Relaxed structures from a DFT study of EtOH adsorbed on bare bixbyite Y2O3(111)

They can include metastable forms and reference structures, such as a clean host or a free molecule. Learned potentials proposed many of the starting structures, and made any amorphous part.

A slab (C2H6O73Y48), relaxed in r2SCAN+rVV10 with the first 40 atoms held:
129
Lattice="14.9658 0 0 -7.4829 12.9608 0 0 0 29" pbc="T T F"
O -0.028 6.558 5
O -1.793 9.699 5
O 1.81 9.658 5.001
O 3.585 6.307 5.317
O -3.818 6.697 5.316
O 0.222 12.912 5.317
O 9.199 3.11 5.449
O 7.665 6.412 5.45
O 10.955 0.029 5.457
O 5.573 3.434 5.451
O 2.027 3.454 5.459
O 9.457 9.473 5.458
Y 7.277 2.026 5.811
Y 9.565 5.29 5.811
Y 5.596 5.64 5.811
Y -0.003 8.639 5.75
Y -1.866 5.791 5.893
Y 3.393 8.45 5.894
Y -1.538 11.675 5.894
Y 11.103 2.109 6.04
Y 3.754 2.286 6.041
Y 1.62 5.535 6.039
Y 7.582 8.562 6.041
Y -3.504 8.785 6.039
Y 1.873 11.597 6.039
Y 0.318 2.337 6.259
Y -5.621 11.512 6.259
Y 5.294 12.068 6.259
O 1.976 0.774 6.368
O 13.301 1.325 6.368
O 7.161 10.857 6.368
O 5.379 0.816 6.641
O 11.563 4.25 6.64
O 5.496 7.889 6.642
O -0.355 4.382 6.806
O 3.86 10.463 6.805
O -3.515 11.072 6.805
O -1.696 7.598 7.076
O 1.743 7.694 7.076
O -0.058 10.624 7.076
O 7.559 2.269 7.976
O 5.674 5.269 7.972
O 9.204 5.375 7.968
O 10.993 1.898 8.217
O 3.627 2.488 8.208
O 7.81 8.583 8.21
O -4.047 8.662 8.344
O 0.288 2.103 8.439
O 2.014 5.119 8.353
O -5.805 11.668 8.433
O 2.026 12.118 8.38
O 5.519 12.148 8.455
Y 2.135 0.881 8.805
Y 5.593 1.346 8.797
Y 13.121 1.413 8.819
Y 11.015 4.186 8.835
Y 5.851 7.458 8.807
Y 7.203 10.665 8.89
Y -0.002 4.318 9.01
Y 7.479 4.313 9.006
Y -3.746 10.793 9.005
Y 3.737 10.794 9.03
Y 9.11 1.17 9.232
Y 3.951 4.479 9.22
Y 1.83 7.224 9.196
Y 9.387 7.283 9.175
Y -2.133 7.754 9.21
Y 0.265 10.906 9.23
O -0.27 6.502 9.562
O 1.961 9.441 9.612
O 4.05 0.014 9.66
O -2.012 3.5 9.687
O 5.472 9.468 9.719
O -1.739 9.966 9.652
O 7.135 0.056 9.831
O 11.324 6.183 9.849
O 3.968 6.739 9.819
O 7.383 6.331 10.029
O 5.751 3.232 10.054
O 9.277 3.362 10.059
O 13.199 0.932 10.957
O 1.683 0.998 10.958
O 7.64 10.953 11.047
O 0.333 4.232 11.228
O -4.067 10.655 11.196
O 3.618 11.127 11.247
O 9.484 7.825 11.271
O 9.458 0.74 11.402
O 3.384 4.376 11.39
O -1.873 7.836 11.525
O 1.673 7.301 11.667
O 0.271 10.707 11.721
Y -0.316 6.298 11.751
Y 2.166 9.527 11.79
Y -2.026 10.021 11.882
Y -3.925 12.863 11.884
Y 7.38 0.04 12
Y -1.662 3.144 11.999
Y 3.852 6.527 11.99
Y 5.64 9.976 12.021
Y 11.537 0.182 12.149
Y 1.84 2.84 12.123
Y -3.754 6.56 12.104
Y 14.884 0.012 12.173
Y 9.362 3.033 12.224
Y 5.397 3.344 12.217
Y 7.675 6.584 12.194
Y 9.151 9.735 12.257
O 7.294 2.221 12.583
O -2.058 5.227 12.581
O 9.402 5.249 12.586
O 5.754 5.508 12.581
O 4.015 8.604 12.583
O -2.015 12.136 12.572
O 3.794 1.935 12.715
O 11.364 2.328 12.721
O 7.284 8.654 12.777
O 0.004 2.052 13.013
O 5.676 11.946 13.033
O -3.861 8.755 13.335
O -5.665 11.948 13.263
H -5.59 12.143 14.202
H -2.156 9.104 14.483
C -3.232 8.818 14.588
H -2.751 6.704 14.768
H -3.675 9.606 15.216
C -3.283 7.487 15.322
H 10.644 7.174 15.453
H -2.821 7.555 16.31

A slab (C2H6O73Y48), relaxed in r2SCAN+rVV10 with the first 40 atoms held:
129
Lattice="14.9658 0 0 -7.4829 12.9608 0 0 0 29" pbc="T T F"
O -0.028 6.558 5
O -1.793 9.699 5
O 1.81 9.658 5.001
O 3.585 6.307 5.317
O -3.818 6.697 5.316
O 0.222 12.912 5.317
O 9.199 3.11 5.449
O 7.665 6.412 5.45
O 10.955 0.029 5.457
O 5.573 3.434 5.451
O 2.027 3.454 5.459
O 9.457 9.473 5.458
Y 7.277 2.026 5.811
Y 9.565 5.29 5.811
Y 5.596 5.64 5.811
Y -0.003 8.639 5.75
Y -1.866 5.791 5.893
Y 3.393 8.45 5.894
Y -1.538 11.675 5.894
Y 11.103 2.109 6.04
Y 3.754 2.286 6.041
Y 1.62 5.535 6.039
Y 7.582 8.562 6.041
Y -3.504 8.785 6.039
Y 1.873 11.597 6.039
Y 0.318 2.337 6.259
Y -5.621 11.512 6.259
Y 5.294 12.068 6.259
O 1.976 0.774 6.368
O 13.301 1.325 6.368
O 7.161 10.857 6.368
O 5.379 0.816 6.641
O 11.563 4.25 6.64
O 5.496 7.889 6.642
O -0.355 4.382 6.806
O 3.86 10.463 6.805
O -3.515 11.072 6.805
O -1.696 7.598 7.076
O 1.743 7.694 7.076
O -0.058 10.624 7.076
O 7.56 2.279 7.971
O 5.703 5.284 7.968
O 9.215 5.413 7.977
O 10.992 1.898 8.208
O 3.622 2.473 8.21
O 7.819 8.572 8.217
O 1.999 5.125 8.344
O 0.274 2.1 8.433
O -4.031 8.657 8.38
O 2.037 12.145 8.352
O 5.512 12.159 8.439
O -5.803 11.667 8.454
Y 5.575 1.339 8.807
Y 13.13 1.409 8.804
Y 10.997 4.171 8.796
Y 5.827 7.446 8.836
Y 7.175 10.657 8.819
Y 2.122 0.906 8.891
Y 0.003 4.321 9.006
Y 7.485 4.322 9.006
Y -3.739 10.8 9.03
Y 3.739 10.801 9.009
Y 9.106 1.183 9.22
Y 3.959 4.488 9.175
Y 1.829 7.237 9.21
Y 9.391 7.305 9.232
Y -2.101 7.738 9.23
Y 0.306 10.934 9.196
O 1.981 9.477 9.561
O -1.679 9.939 9.612
O 4.024 0.005 9.719
O 12.923 3.501 9.66
O -0.285 6.472 9.653
O 5.452 9.469 9.687
O 7.139 0.067 9.819
O 11.343 6.152 9.831
O 3.943 6.716 9.849
O 5.785 3.228 10.029
O 9.286 3.365 10.054
O 7.41 6.353 10.059
O 13.254 0.959 10.958
O 1.655 1.14 11.047
O 7.554 10.965 10.957
O 0.283 4.112 11.196
O -3.968 10.531 11.247
O 3.645 11.134 11.227
O 3.441 4.301 11.271
O 9.477 0.743 11.39
O 9.59 7.821 11.402
O 1.627 7.421 11.525
O -1.931 7.842 11.721
O 0.318 10.76 11.667
Y 2.181 9.539 11.751
Y -1.856 10.074 11.79
Y -1.7 3.131 11.884
Y -0.189 6.197 11.882
Y 7.382 0.073 11.989
Y 11.236 6.371 12
Y 5.585 9.95 11.999
Y -3.982 12.857 12.021
Y 11.581 0.174 12.122
Y 3.673 6.43 12.104
Y 9.034 9.9 12.149
Y 9.366 3.002 12.217
Y 5.42 3.355 12.194
Y 7.652 6.592 12.224
Y 7.508 12.884 12.172
Y 1.954 3.058 12.257
O 7.313 2.23 12.581
O -2.026 5.149 12.572
O 9.389 5.206 12.583
O 5.713 5.518 12.587
O 3.979 8.565 12.58
O -1.982 12.137 12.583
O 11.388 2.319 12.715
O 7.262 8.678 12.721
O 3.823 1.981 12.777
O -5.707 11.903 13.033
O 5.698 11.938 13.013
O -0.038 2.08 13.263
O 1.825 5.241 13.335
H -0.245 2.049 14.201
H 0.692 6.541 14.503
C 1.479 5.753 14.595
H 3.07 7.23 14.75
H 1.028 4.976 15.231
C 2.67 6.374 15.308
H 3.465 5.631 15.419
H 2.401 6.735 16.303

A slab (C2H6O73Y48), relaxed in r2SCAN+rVV10 with the first 40 atoms held:
129
Lattice="14.9658 0 0 -7.4829 12.9608 0 0 0 29" pbc="T T F"
O -0.028 6.558 5
O -1.793 9.699 5
O 1.81 9.658 5.001
O 3.585 6.307 5.317
O -3.818 6.697 5.316
O 0.222 12.912 5.317
O 9.199 3.11 5.449
O 7.665 6.412 5.45
O 10.955 0.029 5.457
O 5.573 3.434 5.451
O 2.027 3.454 5.459
O 9.457 9.473 5.458
Y 7.277 2.026 5.811
Y 9.565 5.29 5.811
Y 5.596 5.64 5.811
Y -0.003 8.639 5.75
Y -1.866 5.791 5.893
Y 3.393 8.45 5.894
Y -1.538 11.675 5.894
Y 11.103 2.109 6.04
Y 3.754 2.286 6.041
Y 1.62 5.535 6.039
Y 7.582 8.562 6.041
Y -3.504 8.785 6.039
Y 1.873 11.597 6.039
Y 0.318 2.337 6.259
Y -5.621 11.512 6.259
Y 5.294 12.068 6.259
O 1.976 0.774 6.368
O 13.301 1.325 6.368
O 7.161 10.857 6.368
O 5.379 0.816 6.641
O 11.563 4.25 6.64
O 5.496 7.889 6.642
O -0.355 4.382 6.806
O 3.86 10.463 6.805
O -3.515 11.072 6.805
O -1.696 7.598 7.076
O 1.743 7.694 7.076
O -0.058 10.624 7.076
O 7.553 2.281 7.979
O 5.683 5.273 7.977
O 9.207 5.403 7.979
O 10.992 1.896 8.211
O 3.624 2.482 8.214
O 7.822 8.575 8.215
O 0.288 2.109 8.438
O 2.005 5.129 8.357
O -4.041 8.653 8.364
O -5.802 11.649 8.442
O 2.033 12.137 8.357
O 5.506 12.155 8.438
Y 2.132 0.878 8.841
Y 5.575 1.339 8.809
Y 13.134 1.411 8.826
Y 11.008 4.161 8.806
Y 5.853 7.456 8.808
Y 7.171 10.669 8.837
Y -0.01 4.33 9.016
Y 7.479 4.319 9.016
Y -3.741 10.796 9.021
Y 3.74 10.799 9.014
Y 9.107 1.181 9.224
Y 3.946 4.478 9.216
Y 1.816 7.228 9.207
Y 9.389 7.3 9.227
Y -2.123 7.75 9.211
Y 0.305 10.93 9.199
O -0.289 6.521 9.615
O 1.973 9.453 9.585
O -1.683 9.942 9.605
O -2.022 3.502 9.668
O 5.446 9.462 9.683
O -3.442 12.947 9.685
O 7.138 0.063 9.82
O 11.338 6.151 9.823
O 3.969 6.739 9.815
O 5.752 3.235 10.055
O 9.28 3.364 10.057
O 7.408 6.355 10.058
O 13.218 0.938 10.956
O 1.688 1.05 10.971
O 7.532 10.978 10.966
O 0.329 4.226 11.211
O -3.974 10.529 11.235
O 3.626 11.132 11.228
O 9.46 0.745 11.394
O 3.397 4.386 11.38
O 9.582 7.822 11.397
O 1.676 7.342 11.625
O -1.968 7.854 11.703
O 0.315 10.744 11.675
Y -0.29 6.266 11.845
Y 2.182 9.535 11.765
Y -1.867 10.079 11.783
Y 7.374 0.076 11.992
Y -1.638 3.093 11.966
Y 11.216 6.352 11.995
Y 3.848 6.527 11.979
Y 5.601 9.998 12.002
Y -3.987 12.821 12.002
Y 11.564 0.183 12.136
Y 1.852 2.87 12.144
Y 9.015 9.924 12.141
Y 9.362 2.998 12.223
Y 5.389 3.352 12.22
Y 7.684 6.609 12.223
Y -0.003 0.003 12.289
O 7.29 2.227 12.589
O -2.045 5.157 12.582
O 9.387 5.204 12.593
O 5.755 5.528 12.59
O 3.996 8.606 12.606
O -1.983 12.125 12.585
O 3.801 1.953 12.742
O 11.37 2.322 12.72
O 7.256 8.685 12.724
O -5.698 11.901 13.042
O 5.666 11.941 13.041
O 0.01 2.091 13.057
O 0.923 5.694 13.975
H 1.46 6.401 14.351
H -0.065 4.014 14.553
H 2.362 3.592 14.966
C 0.544 4.776 15.041
C 1.762 4.161 15.684
H -0.072 5.314 15.766
H 2.405 4.918 16.142
H 1.454 3.462 16.463

A slab (C2H6O73Y48), relaxed in r2SCAN+rVV10 with the first 40 atoms held:
129
Lattice="14.9658 0 0 -7.4829 12.9608 0 0 0 29" pbc="T T F"
O -0.028 6.558 5
O -1.793 9.699 5
O 1.81 9.658 5.001
O 3.585 6.307 5.317
O -3.818 6.697 5.316
O 0.222 12.912 5.317
O 9.199 3.11 5.449
O 7.665 6.412 5.45
O 10.955 0.029 5.457
O 5.573 3.434 5.451
O 2.027 3.454 5.459
O 9.457 9.473 5.458
Y 7.277 2.026 5.811
Y 9.565 5.29 5.811
Y 5.596 5.64 5.811
Y -0.003 8.639 5.75
Y -1.866 5.791 5.893
Y 3.393 8.45 5.894
Y -1.538 11.675 5.894
Y 11.103 2.109 6.04
Y 3.754 2.286 6.041
Y 1.62 5.535 6.039
Y 7.582 8.562 6.041
Y -3.504 8.785 6.039
Y 1.873 11.597 6.039
Y 0.318 2.337 6.259
Y -5.621 11.512 6.259
Y 5.294 12.068 6.259
O 1.976 0.774 6.368
O 13.301 1.325 6.368
O 7.161 10.857 6.368
O 5.379 0.816 6.641
O 11.563 4.25 6.64
O 5.496 7.889 6.642
O -0.355 4.382 6.806
O 3.86 10.463 6.805
O -3.515 11.072 6.805
O -1.696 7.598 7.076
O 1.743 7.694 7.076
O -0.058 10.624 7.076
O 7.554 2.281 7.976
O 5.685 5.278 7.975
O 9.209 5.406 7.976
O 10.992 1.897 8.21
O 3.624 2.484 8.216
O 7.821 8.577 8.214
O 0.285 2.109 8.436
O 2.006 5.129 8.356
O -4.042 8.656 8.362
O -5.802 11.652 8.442
O 2.033 12.133 8.358
O 5.503 12.155 8.438
Y 5.575 1.339 8.809
Y 13.132 1.41 8.824
Y 11.008 4.163 8.805
Y 5.852 7.459 8.811
Y 7.172 10.672 8.836
Y 2.128 0.88 8.853
Y -0.006 4.321 9.013
Y 7.483 4.322 9.011
Y -3.742 10.799 9.02
Y 3.738 10.796 9.017
Y 9.107 1.18 9.223
Y 3.954 4.482 9.21
Y 1.823 7.224 9.207
Y 9.387 7.304 9.225
Y -2.129 7.755 9.209
Y 0.306 10.928 9.202
O -0.292 6.519 9.62
O 1.972 9.442 9.596
O -1.684 9.944 9.603
O -2.022 3.505 9.663
O 5.448 9.467 9.68
O -3.445 12.948 9.683
O 7.138 0.062 9.82
O 11.335 6.155 9.821
O 3.966 6.743 9.822
O 5.762 3.239 10.047
O 9.28 3.365 10.053
O 7.409 6.357 10.055
O 13.22 0.945 10.954
O 1.679 1.054 10.984
O 7.536 10.985 10.964
O 0.333 4.225 11.207
O -3.974 10.53 11.235
O 3.619 11.133 11.23
O 9.462 0.746 11.39
O 3.415 4.388 11.369
O 9.582 7.83 11.393
O 1.666 7.312 11.658
O -1.964 7.854 11.688
O 0.316 10.742 11.671
Y -0.3 6.263 11.815
Y 2.182 9.527 11.776
Y -1.866 10.081 11.783
Y 7.377 0.074 11.993
Y -1.654 3.101 11.956
Y 11.21 6.36 11.993
Y 3.851 6.528 12
Y 5.605 10.003 11.997
Y -3.986 12.822 11.995
Y 11.565 0.184 12.136
Y 9.016 9.931 12.145
Y 1.907 2.916 12.154
Y 9.363 3.001 12.219
Y 5.416 3.356 12.213
Y 7.685 6.617 12.222
Y 0.002 0.009 12.282
O 7.301 2.226 12.588
O -2.049 5.165 12.559
O 9.386 5.208 12.584
O 5.763 5.533 12.588
O 4.007 8.609 12.578
O -1.981 12.124 12.581
O 3.839 1.948 12.708
O 11.369 2.326 12.71
O 7.258 8.692 12.722
O -5.699 11.909 13.046
O 5.67 11.946 13.034
O -0.035 2.091 13.1
H 0.471 3.227 13.999
O 1.139 4.009 14.19
H 2.918 2.22 15.19
C 1.628 3.92 15.534
H 2.438 4.65 15.623
H 1.305 1.803 15.783
C 2.118 2.527 15.869
H 0.831 4.228 16.22
H 2.499 2.496 16.892

A slab (C2H6O73Y48), relaxed in r2SCAN+rVV10 with the first 40 atoms held:
129
Lattice="14.9658 0 0 -7.4829 12.9608 0 0 0 29" pbc="T T F"
O -0.028 6.558 5
O -1.793 9.699 5
O 1.81 9.658 5.001
O 3.585 6.307 5.317
O -3.818 6.697 5.316
O 0.222 12.912 5.317
O 9.199 3.11 5.449
O 7.665 6.412 5.45
O 10.955 0.029 5.457
O 5.573 3.434 5.451
O 2.027 3.454 5.459
O 9.457 9.473 5.458
Y 7.277 2.026 5.811
Y 9.565 5.29 5.811
Y 5.596 5.64 5.811
Y -0.003 8.639 5.75
Y -1.866 5.791 5.893
Y 3.393 8.45 5.894
Y -1.538 11.675 5.894
Y 11.103 2.109 6.04
Y 3.754 2.286 6.041
Y 1.62 5.535 6.039
Y 7.582 8.562 6.041
Y -3.504 8.785 6.039
Y 1.873 11.597 6.039
Y 0.318 2.337 6.259
Y -5.621 11.512 6.259
Y 5.294 12.068 6.259
O 1.976 0.774 6.368
O 13.301 1.325 6.368
O 7.161 10.857 6.368
O 5.379 0.816 6.641
O 11.563 4.25 6.64
O 5.496 7.889 6.642
O -0.355 4.382 6.806
O 3.86 10.463 6.805
O -3.515 11.072 6.805
O -1.696 7.598 7.076
O 1.743 7.694 7.076
O -0.058 10.624 7.076
O 7.564 2.275 7.97
O 5.711 5.284 7.965
O 9.217 5.411 7.976
O 10.995 1.898 8.209
O 3.624 2.47 8.208
O 7.817 8.574 8.217
O 1.997 5.123 8.342
O 0.275 2.103 8.435
O -4.037 8.659 8.375
O 2.038 12.141 8.354
O 5.51 12.159 8.441
O -5.805 11.668 8.454
Y 5.578 1.335 8.806
Y 13.131 1.409 8.806
Y 11 4.171 8.796
Y 5.824 7.445 8.836
Y 7.174 10.658 8.821
Y 2.123 0.907 8.893
Y 0.009 4.319 9.013
Y 7.488 4.319 9.005
Y -3.743 10.803 9.029
Y 3.738 10.797 9.012
Y 9.108 1.18 9.219
Y 3.965 4.487 9.164
Y 1.831 7.229 9.211
Y 9.385 7.305 9.227
Y -2.113 7.744 9.219
Y 0.308 10.928 9.196
O -0.296 6.48 9.637
O 1.981 9.467 9.566
O -1.683 9.941 9.609
O 4.025 0.003 9.718
O 12.93 3.503 9.665
O 5.452 9.468 9.689
O 7.142 0.062 9.82
O 11.337 6.153 9.828
O 3.942 6.713 9.844
O 5.794 3.224 10.024
O 9.29 3.363 10.053
O 7.409 6.352 10.056
O 13.257 0.963 10.96
O 1.655 1.139 11.047
O 7.552 10.966 10.958
O 0.289 4.15 11.226
O 3.451 4.286 11.245
O -3.971 10.53 11.245
O 3.641 11.126 11.232
O 9.481 0.741 11.389
O 9.582 7.823 11.397
O 1.619 7.393 11.537
O -1.945 7.843 11.711
O 0.318 10.748 11.669
Y 2.183 9.522 11.754
Y -1.86 10.078 11.787
Y -1.695 3.134 11.89
Y -0.244 6.238 11.856
Y 7.386 0.067 11.99
Y 11.212 6.37 11.994
Y 5.582 9.947 12.002
Y -3.984 12.857 12.019
Y 11.583 0.172 12.121
Y 3.678 6.408 12.118
Y 9.368 2.998 12.216
Y 5.426 3.348 12.189
Y 7.645 6.592 12.222
Y 9.03 9.901 12.15
Y 7.51 12.887 12.173
Y 1.975 3.068 12.265
O 7.317 2.222 12.579
O -2.052 5.15 12.569
O 9.38 5.204 12.581
O 5.72 5.509 12.581
O 3.979 8.552 12.579
O -1.981 12.135 12.579
O 11.392 2.317 12.716
O 7.26 8.678 12.724
O 3.834 1.972 12.771
O -5.707 11.903 13.034
O 5.699 11.938 13.012
O -0.033 2.086 13.265
O 2.07 5.158 13.441
H -0.235 2.044 14.204
H 0.601 7.247 14.331
H -0.348 5.735 14.553
C 1.803 5.506 14.778
C 0.516 6.313 14.905
H 2.632 6.093 15.206
H 1.716 4.608 15.41
H 0.31 6.597 15.94
